Relaxed structures from a DFT study of these cases:
- the reaction Hf* + F* + HBr(g) → HfBr* + HF(g) at a top Hf atom (originally bonded to already come out onto the surface, 6.3 Å from its site, and has 6 F) on fluorinated monoclinic HfO2(-111), with 18.3 F per nm²
- the reaction HfBr* + 3 F* → Hf vacancy + HfF3Br(g) at a top Hf atom (originally bonded to already come out onto the surface, 6.3 Å from its site, and has 6 F) on fluorinated monoclinic HfO2(-111), with 18.3 F per nm²
- the reaction Hf* + 4 F* → Hf vacancy + HfF4(g) at a top Hf atom (originally bonded to already come out onto the surface, 6.3 Å from its site, and has 6 F) on fluorinated monoclinic HfO2(-111), with 18.3 F per nm²
- the reaction Hf* + 4 F* + HBr(g) → Hf vacancy + HfF3Br(g) + HF(g) at a top Hf atom (originally bonded to already come out onto the surface, 6.3 Å from its site, and has 6 F) on fluorinated monoclinic HfO2(-111), with 18.3 F per nm²
- the reaction Hf* + F* + SiBr4(g) → HfBr* + SiFBr3(g) at a top Hf atom (originally bonded to already come out onto the surface, 6.3 Å from its site, and has 6 F) on fluorinated monoclinic HfO2(-111), with 18.3 F per nm²
- the reaction Hf* + 4 F* + SiBr4(g) → Hf vacancy + HfF3Br(g) + SiFBr3(g) at a top Hf atom (originally bonded to already come out onto the surface, 6.3 Å from its site, and has 6 F) on fluorinated monoclinic HfO2(-111), with 18.3 F per nm²
- a top Hf atom (originally bonded to already come out onto the surface, 6.3 Å from its site, and has 6 F) carrying 1 Br (the surface has 1 F fewer) on fluorinated monoclinic HfO2(-111), with 18.3 F per nm²

They can include metastable forms and reference structures, such as a clean host or a free molecule. Learned potentials proposed many of the starting structures, and made any amorphous part.

A slab (BrF47Hf36O48), relaxed in r2SCAN+rVV10 with the first 48 atoms held:
132
Lattice="11.8704 0 0 -4.9449 11.0328 0 0 0 30" pbc="T T F"
F 9.338 1.95 6.002
F 3.736 5.632 6
F -1.868 9.308 6
F 6.496 1.331 6.55
F 0.893 5.012 6.549
F 7.156 8.689 6.55
F 2.478 2.904 6.79
F 8.741 6.584 6.793
F 3.136 10.257 6.793
F -0.059 2.375 6.91
F 6.208 6.051 6.912
F 0.603 9.726 6.913
F 7.902 3.656 7.112
F 2.297 7.333 7.113
F -3.308 11.009 7.113
F 10.588 0.273 7.436
F 4.982 3.952 7.436
F -0.624 7.63 7.437
O 4.238 0.622 7.831
Hf 9.644 2.478 7.787
O -1.368 4.301 7.831
Hf 4.039 6.155 7.787
O 4.898 7.978 7.832
Hf -1.566 9.832 7.787
Hf 6.326 0.195 8.047
Hf 0.721 3.875 8.045
Hf 6.986 7.552 8.046
Hf 3.796 2.488 8.232
Hf -1.809 6.166 8.234
Hf 4.457 9.844 8.233
F 8.348 0.873 8.5
F 2.743 4.551 8.499
F -2.862 8.229 8.502
Hf 0.484 0.349 8.714
Hf 6.749 4.027 8.713
Hf 1.143 7.705 8.713
F 1.806 2.053 8.871
O 5.873 2.157 8.941
F 8.072 5.729 8.873
O 0.267 5.835 8.941
F 2.467 9.407 8.875
O 6.533 9.512 8.942
O -0.677 2.062 9.205
O 5.588 5.74 9.205
O -0.017 9.419 9.206
O 8.494 3.226 9.455
O 2.889 6.904 9.455
O -2.716 10.583 9.456
O 3.782 2.906 10.195
O -1.79 6.574 10.169
O 4.48 10.293 10.166
O 6.581 0.203 10.483
O 0.997 3.834 10.498
O 7.28 7.559 10.477
O 0.224 0.264 10.799
O 6.479 3.939 10.814
O 0.87 7.624 10.812
Hf 5.458 2.006 11.122
Hf -0.066 5.637 11.102
Hf 6.14 9.32 11.08
Hf -0.274 2.304 11.244
O 4.876 7.77 11.198
O 4.195 0.418 11.314
O -1.376 4.085 11.315
Hf 5.973 5.987 11.291
Hf 0.382 9.666 11.289
Hf 8.541 3.496 11.519
O 4.049 5.348 11.548
Hf 2.925 7.127 11.51
Hf -2.672 10.85 11.489
O 9.647 1.693 11.573
O -1.587 9.05 11.56
Hf 8.355 0.124 11.711
Hf -2.844 7.447 11.696
Hf 2.769 3.797 11.841
O 8.015 5.535 12.008
O 2.44 9.227 11.976
O 1.75 1.826 12.088
O 1.669 5.587 12.228
O 7.223 1.906 12.283
O -3.973 9.278 12.3
O -1.155 6.537 12.631
O 5.134 10.215 12.644
O 4.448 2.841 12.72
F -0.274 2.505 13.327
O 0.466 9.939 13.339
O 5.952 6.28 13.353
O 3.438 7.514 13.527
O 8.713 3.653 13.62
O -2.326 10.898 13.749
O -3.243 7.303 13.836
O 8.049 0.024 13.881
O 2.339 3.665 14.017
Hf 7.662 5.363 14.118
F 0.873 7.44 14.052
Hf 2.212 9.104 14.071
Hf 1.42 1.709 14.243
F -0.002 4.997 14.327
O 0.239 0.02 14.377
Hf 7.685 2.095 14.449
Hf -3.523 9.281 14.395
O 6.421 3.756 14.519
F 6.217 8.684 14.463
F 5.643 1.279 14.627
Hf -1.174 6.821 14.597
Hf 5.21 10.714 14.606
Hf 4.472 3.35 14.804
F 9.749 1.607 14.873
O -1.53 8.785 14.937
Hf 4.833 7.042 14.972
Hf -0.614 10.646 14.996
O 3.962 5.264 15.091
F 3.288 1.6 15.243
Hf 1.82 5.46 15.157
F 3.937 9.204 15.303
F 9.353 5.538 15.431
F 6.667 6.18 15.715
F 1.174 9.761 15.726
F 0.662 2.289 15.872
F 2.676 7.217 15.86
F 0.135 6.517 16.147
F 7.631 1.87 16.328
F -3.976 9.031 16.322
F 4.802 3.025 16.641
F 5.675 10.439 16.57
F 1.866 4.505 16.741
F 5.26 7.821 16.822
F -1.131 10.659 16.812
Hf 6.492 9.103 18.083
F -4.309 10.551 18.615
Br 7.691 7.138 19.026
F 5.008 9.34 19.201

A slab (BrF47Hf36O48), relaxed in r2SCAN+rVV10 with the first 48 atoms held:
132
Lattice="11.8704 0 0 -4.9449 11.0328 0 0 0 30" pbc="T T F"
F 9.338 1.95 6.002
F 3.736 5.632 6
F -1.868 9.308 6
F 6.496 1.331 6.55
F 0.893 5.012 6.549
F 7.156 8.689 6.55
F 2.478 2.904 6.79
F 8.741 6.584 6.793
F 3.136 10.257 6.793
F -0.059 2.375 6.91
F 6.208 6.051 6.912
F 0.603 9.726 6.913
F 7.902 3.656 7.112
F 2.297 7.333 7.113
F -3.308 11.009 7.113
F 10.588 0.273 7.436
F 4.982 3.952 7.436
F -0.624 7.63 7.437
O 4.238 0.622 7.831
Hf 9.644 2.478 7.787
O -1.368 4.301 7.831
Hf 4.039 6.155 7.787
O 4.898 7.978 7.832
Hf -1.566 9.832 7.787
Hf 6.326 0.195 8.047
Hf 0.721 3.875 8.045
Hf 6.986 7.552 8.046
Hf 3.796 2.488 8.232
Hf -1.809 6.166 8.234
Hf 4.457 9.844 8.233
F 8.348 0.873 8.5
F 2.743 4.551 8.499
F -2.862 8.229 8.502
Hf 0.484 0.349 8.714
Hf 6.749 4.027 8.713
Hf 1.143 7.705 8.713
F 1.806 2.053 8.871
O 5.873 2.157 8.941
F 8.072 5.729 8.873
O 0.267 5.835 8.941
F 2.467 9.407 8.875
O 6.533 9.512 8.942
O -0.677 2.062 9.205
O 5.588 5.74 9.205
O -0.017 9.419 9.206
O 8.494 3.226 9.455
O 2.889 6.904 9.455
O -2.716 10.583 9.456
O 3.782 2.905 10.195
O -1.79 6.574 10.17
O 4.48 10.293 10.165
O 6.58 0.203 10.482
O 0.998 3.835 10.5
O 7.28 7.559 10.477
O 0.224 0.264 10.799
O 6.478 3.939 10.814
O 0.87 7.623 10.813
Hf 5.458 2.006 11.122
Hf -0.066 5.638 11.103
Hf 6.14 9.319 11.078
Hf -0.273 2.304 11.244
O 4.876 7.77 11.2
O 4.195 0.417 11.315
O -1.375 4.085 11.316
Hf 5.972 5.987 11.292
Hf 0.382 9.666 11.289
Hf 8.541 3.496 11.519
O 4.048 5.348 11.548
Hf 2.926 7.126 11.511
Hf -2.673 10.85 11.49
O 9.647 1.694 11.572
O -1.587 9.051 11.559
Hf 8.354 0.125 11.709
Hf -2.844 7.447 11.696
Hf 2.769 3.795 11.842
O 8.014 5.535 12.007
O 2.44 9.227 11.975
O 1.749 1.825 12.089
O 1.668 5.587 12.233
O 7.223 1.907 12.281
O -3.974 9.278 12.3
O -1.155 6.538 12.631
O 5.135 10.218 12.64
O 4.449 2.841 12.72
F -0.275 2.503 13.326
O 0.466 9.937 13.339
O 5.952 6.279 13.354
O 3.436 7.512 13.528
O 8.711 3.654 13.619
O -3.244 7.303 13.835
O -2.328 10.897 13.752
O 8.048 0.024 13.877
O 2.339 3.662 14.015
Hf 7.659 5.363 14.119
F 0.874 7.437 14.054
Hf 2.212 9.104 14.068
Hf 1.418 1.709 14.245
F -0.006 4.997 14.327
O 0.237 0.018 14.384
Hf 7.683 2.095 14.448
Hf -3.527 9.279 14.397
O 6.42 3.755 14.524
F 6.211 8.685 14.455
F 5.642 1.279 14.625
Hf -1.177 6.821 14.599
Hf 5.207 10.715 14.6
Hf 4.47 3.349 14.806
F 9.748 1.609 14.867
O -1.533 8.785 14.942
Hf 4.834 7.044 14.978
Hf -0.614 10.644 14.995
O 3.964 5.263 15.087
Hf 1.821 5.466 15.142
F 3.286 1.598 15.248
F 3.936 9.206 15.301
F 9.351 5.54 15.432
F 6.67 6.182 15.719
F 1.178 9.757 15.723
F 0.656 2.293 15.871
F 2.682 7.215 15.863
F 0.132 6.521 16.146
F 7.634 1.858 16.326
F -3.987 9.002 16.318
F 4.799 3.027 16.643
F 5.665 10.444 16.568
F 1.861 4.513 16.728
F 5.262 7.825 16.822
F -1.098 10.662 16.82
Hf 6.483 9.134 18.085
F 7.368 7.578 18.664
Br -3.962 10.971 18.951
F 4.984 9.254 19.204

A slab (BrF47Hf36O48), relaxed in r2SCAN+rVV10 with the first 48 atoms held:
132
Lattice="11.8704 0 0 -4.9449 11.0328 0 0 0 30" pbc="T T F"
F 9.338 1.95 6.002
F 3.736 5.632 6
F -1.868 9.308 6
F 6.496 1.331 6.55
F 0.893 5.012 6.549
F 7.156 8.689 6.55
F 2.478 2.904 6.79
F 8.741 6.584 6.793
F 3.136 10.257 6.793
F -0.059 2.375 6.91
F 6.208 6.051 6.912
F 0.603 9.726 6.913
F 7.902 3.656 7.112
F 2.297 7.333 7.113
F -3.308 11.009 7.113
F 10.588 0.273 7.436
F 4.982 3.952 7.436
F -0.624 7.63 7.437
O 4.238 0.622 7.831
Hf 9.644 2.478 7.787
O -1.368 4.301 7.831
Hf 4.039 6.155 7.787
O 4.898 7.978 7.832
Hf -1.566 9.832 7.787
Hf 6.326 0.195 8.047
Hf 0.721 3.875 8.045
Hf 6.986 7.552 8.046
Hf 3.796 2.488 8.232
Hf -1.809 6.166 8.234
Hf 4.457 9.844 8.233
F 8.348 0.873 8.5
F 2.743 4.551 8.499
F -2.862 8.229 8.502
Hf 0.484 0.349 8.714
Hf 6.749 4.027 8.713
Hf 1.143 7.705 8.713
F 1.806 2.053 8.871
O 5.873 2.157 8.941
F 8.072 5.729 8.873
O 0.267 5.835 8.941
F 2.467 9.407 8.875
O 6.533 9.512 8.942
O -0.677 2.062 9.205
O 5.588 5.74 9.205
O -0.017 9.419 9.206
O 8.494 3.226 9.455
O 2.889 6.904 9.455
O -2.716 10.583 9.456
O 3.779 2.893 10.174
O -1.806 6.594 10.172
O 4.467 10.264 10.181
O 6.587 0.176 10.437
O 0.959 3.818 10.467
O 7.287 7.57 10.521
O 0.223 0.263 10.808
O 6.488 3.937 10.812
O 0.854 7.64 10.787
Hf 5.496 1.973 11.05
Hf -0.109 5.638 11.089
Hf 6.157 9.328 11.106
Hf -0.305 2.297 11.247
O 4.889 7.771 11.226
Hf 0.356 9.658 11.221
O 4.213 0.423 11.3
O -1.398 4.072 11.347
Hf 5.974 5.986 11.303
O 4.04 5.364 11.513
Hf 2.918 7.136 11.505
Hf -2.673 10.864 11.538
O 9.625 1.677 11.564
Hf 8.519 3.475 11.556
O -1.563 9.063 11.598
Hf 8.349 0.103 11.738
Hf 2.728 3.839 11.765
Hf -2.856 7.468 11.76
O 8.017 5.544 12.048
O 2.338 9.23 12.038
O 1.715 1.851 12.101
O 1.661 5.605 12.11
O 7.193 1.848 12.271
O -3.951 9.316 12.368
O 4.516 2.939 12.597
O -1.185 6.517 12.623
O 5.118 10.22 12.655
F -0.295 2.488 13.352
O 5.9 6.123 13.39
F 0.42 10.088 13.357
O 3.491 7.512 13.519
O 8.585 3.575 13.635
O 2.663 0.028 13.683
O 2.426 3.637 13.881
O -3.219 7.336 13.891
F 0.752 7.638 13.877
O 3.052 10.974 13.905
Hf 2.237 9.021 14.125
Hf 1.423 1.71 14.213
F 0.135 5.08 14.24
Hf 7.691 5.344 14.158
O 0.195 0.083 14.443
Hf 7.522 1.988 14.547
Hf 4.529 3.169 14.53
F 6.147 8.652 14.467
Hf -1.116 6.859 14.581
Hf -3.476 9.36 14.558
Hf 5.176 10.626 14.64
O 5.499 1.335 14.692
O 6.409 3.761 14.731
F 9.677 1.517 14.883
O -1.454 8.826 14.945
Hf 4.762 6.836 14.994
O 3.945 5.029 15.308
Hf -0.69 10.793 15.32
F -2.434 5.496 15.382
F 3.845 9.15 15.404
F 3.191 1.843 15.503
Hf 1.782 5.039 15.504
F 0.87 2.998 15.702
F 6.675 6.165 15.734
F 2.541 7.006 15.698
F 1.082 9.655 15.677
F -2.709 10.686 16.032
F 0.15 6.399 16.154
F 7.768 8.612 16.326
F 7.663 1.782 16.424
F 5.707 10.287 16.585
F 5.101 7.635 16.836
F 4.526 0.095 17.141
F 1.992 4.633 17.31
Hf 6.438 8.852 18.07
F -4.281 10.226 18.635
Br 7.461 6.837 19.117
F 4.937 9.211 19.138

A slab (BrF47Hf36O48), relaxed in r2SCAN+rVV10 with the first 48 atoms held:
132
Lattice="11.8704 0 0 -4.9449 11.0328 0 0 0 30" pbc="T T F"
F 9.338 1.95 6.002
F 3.736 5.632 6
F -1.868 9.308 6
F 6.496 1.331 6.55
F 0.893 5.012 6.549
F 7.156 8.689 6.55
F 2.478 2.904 6.79
F 8.741 6.584 6.793
F 3.136 10.257 6.793
F -0.059 2.375 6.91
F 6.208 6.051 6.912
F 0.603 9.726 6.913
F 7.902 3.656 7.112
F 2.297 7.333 7.113
F -3.308 11.009 7.113
F 10.588 0.273 7.436
F 4.982 3.952 7.436
F -0.624 7.63 7.437
O 4.238 0.622 7.831
Hf 9.644 2.478 7.787
O -1.368 4.301 7.831
Hf 4.039 6.155 7.787
O 4.898 7.978 7.832
Hf -1.566 9.832 7.787
Hf 6.326 0.195 8.047
Hf 0.721 3.875 8.045
Hf 6.986 7.552 8.046
Hf 3.796 2.488 8.232
Hf -1.809 6.166 8.234
Hf 4.457 9.844 8.233
F 8.348 0.873 8.5
F 2.743 4.551 8.499
F -2.862 8.229 8.502
Hf 0.484 0.349 8.714
Hf 6.749 4.027 8.713
Hf 1.143 7.705 8.713
F 1.806 2.053 8.871
O 5.873 2.157 8.941
F 8.072 5.729 8.873
O 0.267 5.835 8.941
F 2.467 9.407 8.875
O 6.533 9.512 8.942
O -0.677 2.062 9.205
O 5.588 5.74 9.205
O -0.017 9.419 9.206
O 8.494 3.226 9.455
O 2.889 6.904 9.455
O -2.716 10.583 9.456
O 3.787 2.895 10.178
O -1.813 6.575 10.175
O 4.481 10.277 10.176
O 6.598 0.196 10.467
O 0.966 3.81 10.467
O 7.286 7.562 10.509
O 0.226 0.261 10.81
O 6.486 3.932 10.806
O 0.854 7.637 10.807
Hf 5.499 1.967 11.049
Hf -0.098 5.641 11.084
Hf 6.159 9.318 11.099
Hf -0.297 2.291 11.248
O 4.89 7.766 11.235
O 4.2 0.432 11.279
O -1.388 4.069 11.336
Hf 5.965 5.983 11.298
Hf 0.367 9.669 11.318
Hf 8.53 3.492 11.53
O 4.038 5.349 11.512
Hf 2.912 7.131 11.508
Hf -2.668 10.839 11.512
O 9.628 1.686 11.575
O -1.584 9.043 11.569
Hf 8.356 0.1 11.725
Hf -2.856 7.458 11.75
Hf 2.723 3.832 11.759
O 7.996 5.534 12.042
O 2.415 9.221 11.986
O 1.739 1.836 12.106
O 1.656 5.589 12.117
O 7.209 1.887 12.299
O -3.968 9.288 12.367
O 4.518 2.919 12.619
O -1.182 6.499 12.632
O 5.136 10.218 12.65
F -0.275 2.443 13.353
O 5.877 6.117 13.392
O 0.45 10.026 13.372
O 3.431 7.482 13.529
O 8.682 3.628 13.635
O -2.279 10.973 13.649
O 2.427 3.651 13.886
O -3.239 7.302 13.882
O 3.105 11.018 13.904
F 0.798 7.49 13.998
Hf 2.158 9.059 14.076
Hf 1.454 1.661 14.2
Hf 7.668 5.364 14.153
F 0.092 4.977 14.271
O 0.209 0.053 14.45
Hf 7.708 2.042 14.473
Hf 4.524 3.252 14.523
F 6.136 8.635 14.461
Hf -3.503 9.318 14.55
F 5.599 1.32 14.573
Hf -1.114 6.765 14.595
Hf 5.173 10.608 14.63
O 6.448 3.706 14.695
F 9.745 1.534 14.934
Hf 4.725 6.887 14.992
O -1.482 8.71 14.995
Hf -0.664 10.589 15.134
F 3.327 1.775 15.332
O 3.977 5.03 15.278
F 9.389 5.488 15.434
F 3.833 9.134 15.358
Hf 1.782 5.029 15.498
F 0.928 2.898 15.708
F 6.64 6.151 15.73
F 1.105 9.532 15.741
F 2.6 6.929 15.803
F -2.651 10.641 15.985
F 0.155 6.295 16.191
F 7.581 1.765 16.346
F 7.742 8.607 16.328
F 5.682 10.283 16.583
F 5.102 7.659 16.843
F 4.691 0.239 16.854
F 2.071 4.517 17.265
Hf 6.425 8.866 18.081
F -4.282 10.248 18.602
Br 7.46 6.862 19.137
F 4.942 9.239 19.169
